Relaxed point defects in YRuSi2 (P21/m)

Each is one defect in a periodic cell, named by the atoms that it adds and removes. Nearby atoms may have rearranged, and its site needn't be the most stable one. Unless it was free, the lattice is the bulk crystal's, which may come from another functional.

One Y vacancy (Ru12Si24Y11), relaxed in PBEsol:
47
Lattice="2.7571 3.9734 7.9405 -8.7923 3.9734 -0.0059 -6.0352 -3.9734 7.9346" pbc="T T T"
Si -6.626 3.005 0.705
Y -4.357 0.996 1.585
Ru -2.352 -1.051 3.035
Ru -6.7 3.006 3.041
Ru -2.35 3.035 3.031
Si -1.562 0.991 3.828
Si -8.885 3.005 3.796
Si -4.496 -1.002 3.884
Si -4.484 3.004 3.892
Si -5.958 1.012 4.018
Si -5.967 4.972 4.089
Ru -3.71 0.997 4.827
Ru -8.165 4.975 4.849
Ru -8.114 1.007 4.863
Y -6.081 -1.018 6.333
Y -10.464 3.003 6.276
Y -6.062 2.978 6.343
Y -1.685 2.953 6.281
Si -12.575 0.998 7.188
Si -8.249 0.99 7.199
Si -3.832 0.977 7.178
Si -8.259 4.98 7.192
Si -3.832 4.982 7.229
Si -8.22 -1.004 8.634
Si -3.877 -1.011 8.624
Si -8.234 2.985 8.63
Si -3.84 2.978 8.635
Si 0.584 2.989 8.649
Y -10.411 0.997 9.513
Y -6.007 0.997 9.512
Y -1.622 0.99 9.496
Y -6.002 4.969 9.519
Ru -3.949 -1.024 10.961
Ru -8.345 2.984 10.981
Ru -3.958 2.979 10.979
Si -6.132 -1.015 11.726
Si -10.52 2.965 11.799
Si -6.107 2.979 11.82
Si -3.212 0.964 11.945
Si -7.587 1 11.982
Si -7.583 4.961 11.99
Ru -9.749 1.01 12.826
Ru -5.365 0.972 12.803
Ru -9.767 4.945 12.782
Y -12.085 3.007 14.3
Y -7.707 2.981 14.268
Si -5.531 0.98 15.14

One Ru vacancy (Ru11Si24Y12), relaxed in PBEsol:
47
Lattice="2.7571 3.9734 7.9405 -8.7923 3.9734 -0.0059 -6.0352 -3.9734 7.9346" pbc="T T T"
Si -6.598 2.974 0.679
Y -4.381 0.976 1.565
Y 0.02 0.977 1.561
Ru -6.684 2.915 3.014
Ru -2.284 -0.931 3.077
Ru -2.295 2.91 3.071
Si -4.452 -0.989 3.89
Si -4.478 2.98 3.858
Si -8.8 3.053 3.888
Si -6.155 4.962 3.997
Si -5.913 0.978 4.1
Si -1.443 0.992 4.175
Ru -8.098 1.049 4.876
Ru -3.671 1 4.881
Y -6.073 -1.004 6.349
Y -6.073 2.991 6.342
Y -10.479 2.946 6.362
Y -1.701 3.026 6.371
Si -12.641 0.989 7.199
Si -8.24 0.99 7.221
Si -3.868 1.005 7.221
Si -8.22 4.975 7.161
Si -3.85 4.96 7.2
Si -3.822 -0.989 8.624
Si -8.228 2.994 8.65
Si -8.239 -1.005 8.656
Si -3.848 2.981 8.668
Si 0.567 2.978 8.659
Y -10.405 0.993 9.525
Y -6.021 1.014 9.518
Y -1.586 1.015 9.523
Y -6.021 4.972 9.515
Ru -3.942 -0.946 10.951
Ru -8.344 2.977 10.998
Ru -3.958 2.993 11.022
Si -6.062 -1.063 11.803
Si -10.525 2.973 11.786
Si -6.116 2.979 11.856
Si -7.623 0.96 11.967
Si -3.183 1.008 12.009
Si -7.577 4.993 11.96
Ru -5.367 0.93 12.804
Ru -9.819 0.989 12.783
Ru -9.741 4.964 12.799
Y -12.103 2.976 14.269
Y -7.711 2.972 14.272
Si -5.474 0.993 15.149

One Si vacancy (Ru12Si23Y12), relaxed in PBEsol:
47
Lattice="2.7571 3.9734 7.9405 -8.7923 3.9734 -0.0059 -6.0352 -3.9734 7.9346" pbc="T T T"
Si -6.572 3.015 0.755
Y -4.351 0.997 1.583
Y -0.009 0.981 1.598
Ru -2.28 -0.965 3.096
Ru -2.277 2.926 3.089
Ru -6.628 3.214 3.098
Si -4.479 -0.993 3.892
Si -8.8 2.999 3.91
Si -4.462 2.998 3.937
Si -5.967 1.062 3.985
Si -1.5 0.979 4.165
Ru -8.092 0.993 4.893
Ru -3.714 0.988 4.89
Ru -8.065 4.967 4.902
Y -6.068 -1.013 6.323
Y -10.438 2.949 6.373
Y -6.06 2.971 6.363
Y -1.667 2.994 6.37
Si -12.645 0.987 7.188
Si -8.218 0.99 7.235
Si -3.835 0.966 7.242
Si -8.197 4.954 7.241
Si -3.854 4.974 7.232
Si -8.218 -0.997 8.671
Si -3.809 -1.044 8.695
Si -8.196 2.962 8.681
Si -3.808 2.971 8.673
Si 0.587 2.978 8.686
Y -1.566 0.987 9.538
Y -5.917 0.939 9.579
Y -10.405 0.973 9.584
Y -5.914 5.009 9.581
Ru -3.89 -1.247 11.035
Ru -8.337 2.982 11.013
Ru -3.946 2.974 11.006
Si -6.065 -1.024 11.844
Si -6.109 2.973 11.833
Si -3.223 0.906 11.905
Si -10.515 2.936 11.857
Si -7.62 0.972 11.995
Si -7.574 4.977 11.994
Ru -9.779 0.986 12.816
Ru -5.355 0.976 12.82
Ru -9.757 4.952 12.786
Y -12.103 2.984 14.286
Y -7.709 2.967 14.285
Si -5.482 0.982 15.16
